Relaxed structures: CsRbSn2O3

One point defect at a time was put into CsRbSn2O3: Rb vacancy; Sn vacancy. The perfect cell has 28 atoms. Its lattice was held, and the atoms relaxed.

CsRbSn2O3 (R-3m), relaxed in r2SCAN+D3(BJ):
{"group": "R-3m", "cell": {"a": 6.111, "c": 15.877}, "sites": [["Cs", "3a", 0, 0, 0], ["O", "9d", 0, 0.5, 0.5], ["Rb", "3b", 0, 0, 0.5], ["Sn", "6c", 0, 0, 0.2323]]}

A neutral Rb vacancy in CsRbSn2O3 (R-3m), 28-atom cell, relaxed in r2SCAN:
{"group": "R-3m", "cell": {"a": 12.279, "c": 16.147}, "sites": [["Cs", "3a", 0, 0, 0], ["Cs", "9e", 0, 0.5, 0], ["O", "18g", 0, 0.2605, 0.5], ["O", "18h", 0.0833, 0.1666, 0.1611], ["Rb", "9d", 0, 0.5, 0.5], ["Sn", "6c", 0, 0, 0.2245], ["Sn", "18h", 0.0056, 0.5028, 0.2299]]}

A neutral Rb vacancy in CsRbSn2O3 (R-3m), 28-atom cell, relaxed in PBEsol:
{"group": "R-3m", "cell": {"a": 12.268, "c": 15.76}, "sites": [["Cs", "3a", 0, 0, 0], ["Cs", "9e", 0, 0.5, 0], ["O", "18g", 0, 0.2617, 0.5], ["O", "18h", 0.0833, 0.1666, 0.1612], ["Rb", "9d", 0, 0.5, 0.5], ["Sn", "6c", 0, 0, 0.2269], ["Sn", "18h", 0.0054, 0.5027, 0.2319]]}

A neutral Rb vacancy in CsRbSn2O3 (R-3m), 28-atom cell, relaxed in r2SCAN+D3(BJ):
{"group": "R-3m", "cell": {"a": 12.223, "c": 15.877}, "sites": [["Cs", "3a", 0, 0, 0], ["Cs", "9e", 0, 0.5, 0], ["O", "18g", 0, 0.2601, 0.5], ["O", "18h", 0.0834, 0.1668, 0.1616], ["Rb", "9d", 0, 0.5, 0.5], ["Sn", "6c", 0, 0, 0.2266], ["Sn", "18h", 0.0055, 0.5028, 0.2314]]}

A neutral Sn vacancy in CsRbSn2O3 (R-3m), 28-atom cell, spin-polarized, relaxed in r2SCAN:
{"group": "R3m", "cell": {"a": 12.279, "c": 16.147}, "sites": [["Cs", "3a", 0, 0, 0.0219], ["Cs", "9b", 0.0134, 0.5067, 0.9947], ["O", "9b", 0.0922, 0.1844, 0.1521], ["O", "9b", 0.1692, 0.0846, 0.8237], ["O", "18c", 0.0029, 0.2454, 0.5054], ["Rb", "3a", 0, 0, 0.5219], ["Rb", "9b", 0.1835, 0.3671, 0.8387], ["Sn", "3a", 0, 0, 0.7665], ["Sn", "9b", 0.1712, 0.3425, 0.562], ["Sn", "9b", 0.175, 0.35, 0.1036]]}

A neutral Sn vacancy in CsRbSn2O3 (R-3m), 28-atom cell, spin-polarized, relaxed in PBEsol (doubtful):
{"group": "R3m", "cell": {"a": 12.268, "c": 15.76}, "sites": [["Cs", "3a", 0, 0, 0.0228], ["Cs", "9b", 0.0161, 0.5081, 0.9945], ["O", "9b", 0.0917, 0.1835, 0.152], ["O", "9b", 0.1702, 0.0851, 0.8217], ["O", "18c", 0.0019, 0.245, 0.507], ["Rb", "3a", 0, 0, 0.5194], ["Rb", "9b", 0.1852, 0.3703, 0.8399], ["Sn", "3a", 0, 0, 0.7649], ["Sn", "9b", 0.1713, 0.3425, 0.5635], ["Sn", "9b", 0.1746, 0.3491, 0.1012]]}

A neutral Sn vacancy in CsRbSn2O3 (R-3m), 28-atom cell, spin-polarized, relaxed in r2SCAN+D3(BJ):
{"group": "R3m", "cell": {"a": 12.223, "c": 15.877}, "sites": [["Cs", "3a", 0, 0, 0.02], ["Cs", "9b", 0.0144, 0.5072, 0.9949], ["O", "9b", 0.0915, 0.183, 0.1532], ["O", "9b", 0.1688, 0.0844, 0.8257], ["O", "18c", 0.0029, 0.2455, 0.5044], ["Rb", "3a", 0, 0, 0.5194], ["Rb", "9b", 0.1825, 0.365, 0.8386], ["Sn", "3a", 0, 0, 0.7663], ["Sn", "9b", 0.1706, 0.3411, 0.5639], ["Sn", "9b", 0.174, 0.348, 0.102]]}
